Relaxed structures: Hg0.6875Cd0.3125S0.3125Te0.6875/MgTe on Zn0.25Mg0.75Te(110)

Each layer is strained to the substrate's lattice, and an alloy is one quasirandom cell.

Bulk Hg0.6875Cd0.3125S0.3125Te0.6875, strained in its (110) plane (5 Cd, 11 Hg, 5 S and 11 Te atoms), relaxed in r2SCAN+rVV10:
32
Lattice="8.9958 0 0 0 12.722 0 0 0 8.9195" pbc="T T T"
Cd 4.493 12.53 0.965
Te 2.315 4.758 1.089
Te 6.677 4.751 1.129
Hg 0.001 6.319 1.082
S 2.293 11.169 1.112
S 6.699 11.182 1.133
Hg 0.002 12.505 1.097
Hg 4.479 6.544 1.29
Hg 6.629 9.625 3.226
Te 4.439 1.454 3.279
Te 0.01 8.067 3.312
S 4.463 8.151 3.301
Hg 2.319 9.71 3.297
Te 0.023 1.444 3.36
Hg 6.733 3.063 3.392
Cd 2.222 3.164 3.358
Cd 4.486 6.632 5.349
Te 2.329 4.799 5.614
Te 6.65 4.795 5.598
Hg 8.978 6.368 5.593
S 2.342 11.099 5.566
Te 6.716 11.158 5.586
Cd 0.215 12.467 5.585
Hg 4.377 0.018 5.677
Te 0.019 1.498 7.787
Cd 2.446 2.993 7.815
Hg 6.569 2.997 7.814
Te 4.485 8.046 7.816
Te 0.038 8.091 7.826
Hg 2.288 9.775 7.834
S 4.471 1.429 7.854
Hg 6.742 9.671 7.977

Bulk MgTe, strained in its (110) plane (MgTe), relaxed in r2SCAN+rVV10:
{"group": "Imm2", "cell": {"a": 4.498, "b": 4.616, "c": 6.361}, "sites": [["Mg", "2a", 0, 0, 0.0026], ["Te", "2b", 0, 0.5, 0.2474]]}

A superlattice of the two layers (10 Cd, 22 Hg, 32 Mg, 10 S and 54 Te atoms), relaxed in r2SCAN:
128
Lattice="8.9958 0 0 0 12.722 0 0 0 36.3028" pbc="T T T"
Te 2.3 4.799 0.99
Hg 8.993 6.393 0.97
S 6.721 11.057 1.032
Cd 4.492 12.389 1.019
Hg 0 12.47 0.996
Te 6.694 4.789 1.067
S 2.27 11.05 1.101
Hg 4.495 6.581 1.188
Cd 2.225 3.138 3.217
Hg 6.65 9.553 3.2
Te 0.031 1.394 3.268
Te 4.439 1.406 3.259
Hg 6.74 3.027 3.269
Te 0.016 8.002 3.3
S 4.465 8.102 3.279
Hg 2.311 9.635 3.352
Cd 4.489 6.558 5.314
Te 2.334 4.713 5.537
Te 6.651 4.712 5.532
Te 6.707 11.124 5.539
Cd 0.199 12.451 5.535
Hg 8.984 6.278 5.579
S 2.332 11.081 5.559
Hg 4.375 0.003 5.677
Te 0.017 1.459 7.759
Cd 2.442 2.965 7.788
Hg 6.57 2.978 7.79
Te 0.032 8.026 7.797
Te 4.482 7.984 7.777
Hg 2.283 9.716 7.811
S 4.471 1.399 7.859
Hg 6.736 9.621 7.927
Cd 4.494 12.489 9.884
Te 2.307 4.707 10.004
Te 6.686 4.701 10.045
Hg 0.002 6.3 10.012
S 2.293 11.123 10
S 6.701 11.131 10.011
Hg 0.002 12.475 9.993
Hg 4.483 6.49 10.183
Hg 6.64 9.61 12.127
Te 4.449 1.372 12.233
S 4.468 8.126 12.18
Hg 2.311 9.676 12.19
Te 0.026 1.359 12.294
Hg 6.743 2.985 12.295
Cd 2.228 3.078 12.261
Te 0.007 8.03 12.257
Cd 4.488 6.598 14.213
Te 2.34 4.758 14.492
Te 6.647 4.758 14.472
Hg 8.986 6.307 14.539
S 2.33 11.078 14.466
Te 6.712 11.085 14.536
Cd 0.192 12.449 14.591
Hg 4.395 12.693 14.681
Hg 6.622 3.074 16.749
Te 4.46 7.902 16.719
Hg 2.281 9.686 16.656
Te 0.033 1.544 16.75
S 4.47 1.543 16.786
Cd 2.416 3.095 16.786
Te 0.057 7.947 16.821
Hg 6.739 9.514 16.881
Mg 4.497 0.218 18.844
Mg 4.484 6.372 19.042
Te 2.296 11.249 19.015
Mg 0 0.057 19.08
Te 2.271 4.73 19.088
Te 6.727 4.75 19.056
Mg 0.016 6.329 19.068
Te 6.697 11.252 19.098
Te 4.502 1.591 21.292
Te 0.001 7.987 21.308
Te 4.497 7.971 21.318
Mg 2.261 9.608 21.281
Mg 6.735 9.604 21.337
Te 8.993 1.616 21.378
Mg 2.264 3.203 21.399
Mg 6.734 3.219 21.375
Mg 4.497 0.034 23.599
Te 6.748 4.813 23.649
Mg 0 6.44 23.627
Mg 4.496 6.431 23.64
Te 2.249 11.135 23.618
Mg 0.001 0.033 23.656
Te 2.247 4.812 23.657
Te 6.746 11.14 23.654
Te -0.001 1.609 25.944
Te 4.497 1.601 25.906
Mg 2.251 3.227 25.942
Mg 6.743 3.229 25.939
Te 0.001 7.987 25.937
Te 4.495 7.982 25.949
Mg 2.25 9.606 25.948
Mg 6.744 9.599 25.965
Mg 0 0.05 28.245
Mg 4.496 0.056 28.224
Te 2.251 4.798 28.233
Te 6.743 4.797 28.237
Mg -0.001 6.412 28.225
Mg 4.496 6.42 28.25
Te 2.25 11.15 28.267
Te 6.743 11.154 28.269
Te 4.496 1.631 30.518
Te 8.995 1.639 30.526
Mg 2.251 3.255 30.54
Te 0 7.961 30.53
Mg 6.742 3.257 30.552
Te 4.494 7.958 30.568
Mg 2.248 9.584 30.582
Mg 6.744 9.576 30.569
Mg 0.001 0.018 32.775
Mg 4.494 0.02 32.777
Te 2.249 4.799 32.856
Te 6.743 4.8 32.875
Mg 4.495 6.439 32.905
Mg 8.995 6.434 32.853
Te 2.247 11.134 32.894
Te 6.745 11.143 32.861
Te 4.501 1.489 35.128
Te 8.987 1.54 35.096
Mg 2.273 3.129 35.081
Mg 6.717 3.151 35.12
Te 4.496 8.127 35.136
Te 8.993 8.128 35.062
Mg 2.244 9.73 35.344
Mg 6.747 9.734 35.289
